Relaxed structures from a DFT study of these cases:
- Cu in place of one Si atom in the top plane of the Si-terminated PtSi(011) surface; axes b < a < c
- Cu in place of one Si atom 1.9 Å below the Si-terminated PtSi(011) surface; axes b < a < c
- Cu in place of one Si atom 3.1 Å below the Si-terminated PtSi(011) surface; axes b < a < c
- Cu in place of one Si atom 5.1 Å below the Si-terminated PtSi(011) surface; axes b < a < c

They can include metastable forms, forms that only their symmetry keeps from distorting, and reference structures, such as a clean host or a free molecule. Many lattices were held, and may come from another functional. Learned potentials proposed many of the starting structures, and made any amorphous part.

A slab (1 Cu, 32 Pt and 31 Si atoms), relaxed in rev-vdW-DF2 with the first 20 atoms held:
64
Lattice="8.9815 0 0 -1.863 8.7861 0 0 0 24.9" pbc="T T F"
Si 0.197 2.176 5.5
Si 5.962 3.749 5.5
Si 3.756 6.569 5.5
Si 0.54 8.143 5.5
Pt 2.426 1.629 6.359
Pt 6.959 1.682 6.359
Pt 5.985 6.022 6.359
Pt 1.537 6.075 6.359
Pt -0.69 4.241 6.709
Pt 3.758 4.189 6.709
Pt -1.664 8.582 6.709
Pt 2.869 8.634 6.709
Si 4.755 2.121 7.567
Si 1.539 3.695 7.567
Si -0.667 6.514 7.567
Si 5.098 8.088 7.567
Si 1.659 0.991 8.597
Si 7.425 2.565 8.597
Si 5.218 5.384 8.597
Si 2.002 6.958 8.597
Pt 3.855 0.465 9.518
Pt 8.399 0.517 9.52
Pt 2.973 4.906 9.511
Pt 7.423 4.866 9.503
Pt 5.197 3.041 9.794
Pt 0.726 3.073 9.793
Pt -0.235 7.44 9.812
Pt 4.282 7.465 9.791
Si 6.167 0.951 10.627
Si 2.972 2.559 10.629
Si 0.746 5.35 10.625
Si 6.529 6.957 10.637
Si 6.625 4.244 11.728
Si 3.425 5.825 11.727
Si 1.193 8.63 11.745
Si -0.146 1.408 11.75
Pt -0.143 3.702 12.601
Pt 4.398 3.762 12.601
Pt 3.422 8.095 12.616
Pt -1.018 8.165 12.705
Pt 2.151 1.926 12.796
Pt 6.613 1.876 12.807
Pt 1.204 6.273 12.8
Pt 5.731 6.312 12.821
Si 4.385 1.456 13.718
Si 2.123 4.172 13.716
Si -1.008 5.847 13.745
Si 5.684 8.572 13.75
Si 7.979 3.165 14.886
Si 4.769 4.755 14.896
Si 2.564 7.555 14.899
Si 1.159 0.287 15.093
Pt 0.366 6.953 15.547
Pt 5.653 2.625 15.577
Pt 1.28 2.673 15.611
Pt 4.788 7.095 15.58
Pt 3.455 0.85 15.821
Pt 7.89 0.948 15.771
Pt 2.553 5.205 15.808
Pt 7.022 5.173 15.79
Cu 7.104 7.572 16.636
Si 5.739 0.317 16.691
Si 3.505 3.144 16.747
Si 0.264 4.772 16.691

A slab (1 Cu, 32 Pt and 31 Si atoms), relaxed in rev-vdW-DF2 with the first 20 atoms held:
64
Lattice="8.9815 0 0 -1.863 8.7861 0 0 0 24.9" pbc="T T F"
Si 0.197 2.176 5.5
Si 5.962 3.749 5.5
Si 3.756 6.569 5.5
Si 0.54 8.143 5.5
Pt 2.426 1.629 6.359
Pt 6.959 1.682 6.359
Pt 5.985 6.022 6.359
Pt 1.537 6.075 6.359
Pt -0.69 4.241 6.709
Pt 3.758 4.189 6.709
Pt -1.664 8.582 6.709
Pt 2.869 8.634 6.709
Si 4.755 2.121 7.567
Si 1.539 3.695 7.567
Si -0.667 6.514 7.567
Si 5.098 8.088 7.567
Si 1.659 0.991 8.597
Si 7.425 2.565 8.597
Si 5.218 5.384 8.597
Si 2.002 6.958 8.597
Pt 3.858 0.47 9.54
Pt 8.393 0.521 9.513
Pt 2.973 4.908 9.516
Pt 7.415 4.86 9.534
Pt -0.219 7.434 9.746
Pt 5.19 3.042 9.791
Pt 0.722 3.073 9.798
Pt 4.284 7.467 9.802
Si 6.163 0.956 10.638
Si 2.969 2.567 10.645
Si 0.745 5.352 10.625
Si 6.528 6.948 10.636
Si 3.41 5.836 11.741
Si -0.139 1.426 11.759
Si 6.609 4.242 11.752
Si 1.177 8.654 11.768
Pt -1.074 8.064 12.456
Pt -0.155 3.711 12.63
Pt 4.383 3.778 12.636
Pt 3.41 8.118 12.633
Pt 2.144 1.946 12.813
Pt 6.601 1.884 12.813
Pt 1.2 6.281 12.802
Pt 5.683 6.31 12.847
Si 4.364 1.463 13.74
Si -1.009 5.868 13.715
Si 5.767 8.609 13.723
Si 2.096 4.18 13.775
Cu 1.167 0.391 14.786
Si 7.984 3.165 14.934
Si 4.767 4.79 14.911
Si 2.535 7.588 14.925
Pt 5.672 2.683 15.588
Pt 0.322 6.941 15.611
Pt 4.82 7.117 15.626
Pt 1.261 2.776 15.666
Pt 3.472 0.865 15.832
Pt 7.815 0.913 15.837
Pt 2.58 5.281 15.844
Pt 7.018 5.273 15.806
Si 7.147 7.687 16.361
Si 3.491 3.152 16.727
Si 0.294 4.755 16.738
Si 5.654 0.368 16.759

A slab (1 Cu, 32 Pt and 31 Si atoms), relaxed in rev-vdW-DF2 with the first 20 atoms held:
64
Lattice="8.9815 0 0 -1.863 8.7861 0 0 0 24.9" pbc="T T F"
Si 0.197 2.176 5.5
Si 5.962 3.749 5.5
Si 3.756 6.569 5.5
Si 0.54 8.143 5.5
Pt 2.426 1.629 6.359
Pt 6.959 1.682 6.359
Pt 5.985 6.022 6.359
Pt 1.537 6.075 6.359
Pt -0.69 4.241 6.709
Pt 3.758 4.189 6.709
Pt -1.664 8.582 6.709
Pt 2.869 8.634 6.709
Si 4.755 2.121 7.567
Si 1.539 3.695 7.567
Si -0.667 6.514 7.567
Si 5.098 8.088 7.567
Si 1.659 0.991 8.597
Si 7.425 2.565 8.597
Si 5.218 5.384 8.597
Si 2.002 6.958 8.597
Pt 3.853 0.468 9.523
Pt 8.392 0.523 9.51
Pt 2.968 4.905 9.492
Pt 7.419 4.857 9.505
Pt 5.197 3.026 9.797
Pt 0.735 3.071 9.804
Pt -0.218 7.441 9.781
Pt 4.295 7.468 9.778
Si 0.745 5.358 10.624
Si 6.542 6.953 10.628
Si 6.135 0.941 10.693
Si 2.987 2.557 10.683
Si -0.167 1.45 11.718
Si 6.604 4.244 11.724
Si 3.411 5.814 11.701
Si 1.244 8.733 11.823
Pt -0.158 3.784 12.595
Pt 4.371 3.802 12.571
Pt 3.448 8.036 12.553
Pt -1.026 8.148 12.581
Pt 2 1.933 12.787
Pt 6.701 1.911 12.821
Pt 1.209 6.286 12.8
Pt 5.742 6.318 12.818
Cu 4.365 1.416 13.653
Si 2.151 4.168 13.676
Si -1.008 5.872 13.713
Si 5.646 8.584 13.686
Si 1.222 0.385 14.877
Si 7.944 3.17 14.892
Si 4.777 4.731 14.855
Si 2.531 7.64 14.85
Pt 1.26 2.712 15.582
Pt 0.277 7.029 15.584
Pt 4.808 7.086 15.594
Pt 5.696 2.637 15.661
Pt 2.52 5.283 15.744
Pt 7.933 0.856 15.767
Pt 7.006 5.278 15.794
Pt 3.407 0.851 15.945
Si 5.682 0.345 16.641
Si 3.487 3.185 16.645
Si 0.28 4.758 16.708
Si 7.057 7.576 16.733

A slab (1 Cu, 32 Pt and 31 Si atoms), relaxed in rev-vdW-DF2 with the first 20 atoms held:
64
Lattice="8.9815 0 0 -1.863 8.7861 0 0 0 24.9" pbc="T T F"
Si 0.197 2.176 5.5
Si 5.962 3.749 5.5
Si 3.756 6.569 5.5
Si 0.54 8.143 5.5
Pt 2.426 1.629 6.359
Pt 6.959 1.682 6.359
Pt 5.985 6.022 6.359
Pt 1.537 6.075 6.359
Pt -0.69 4.241 6.709
Pt 3.758 4.189 6.709
Pt -1.664 8.582 6.709
Pt 2.869 8.634 6.709
Si 4.755 2.121 7.567
Si 1.539 3.695 7.567
Si -0.667 6.514 7.567
Si 5.098 8.088 7.567
Si 1.659 0.991 8.597
Si 7.425 2.565 8.597
Si 5.218 5.384 8.597
Si 2.002 6.958 8.597
Pt 3.919 0.523 9.369
Pt 8.388 0.534 9.52
Pt 2.954 4.907 9.511
Pt 7.416 4.854 9.505
Pt -0.234 7.444 9.748
Pt 0.745 3.088 9.799
Pt 5.181 3.062 9.807
Pt 4.292 7.453 9.782
Si 6.124 0.938 10.636
Si 0.738 5.395 10.633
Si 6.545 6.958 10.642
Si 2.964 2.425 10.66
Si -0.151 1.438 11.735
Si 6.569 4.234 11.707
Si 3.353 5.855 11.727
Cu 1.166 8.645 11.684
Pt -0.207 3.723 12.59
Pt 4.332 3.769 12.588
Pt 3.509 8.106 12.603
Pt -1.148 8.16 12.636
Pt 6.585 1.911 12.813
Pt 1.175 6.271 12.827
Pt 5.687 6.252 12.816
Pt 2.078 1.986 12.865
Si 4.316 1.367 13.578
Si 2.068 4.201 13.708
Si -1.044 5.855 13.698
Si 5.657 8.568 13.699
Si 2.478 7.555 14.821
Si 1.164 0.38 14.863
Si 7.916 3.174 14.89
Si 4.708 4.754 14.874
Pt 5.636 2.623 15.56
Pt 1.205 2.705 15.629
Pt 0.215 7.023 15.582
Pt 4.763 7.097 15.579
Pt 3.415 0.88 15.744
Pt 7.883 0.864 15.78
Pt 2.459 5.258 15.787
Pt 6.957 5.271 15.782
Si 5.634 0.342 16.696
Si 3.453 3.169 16.712
Si 7.005 7.572 16.729
Si 0.214 4.753 16.756
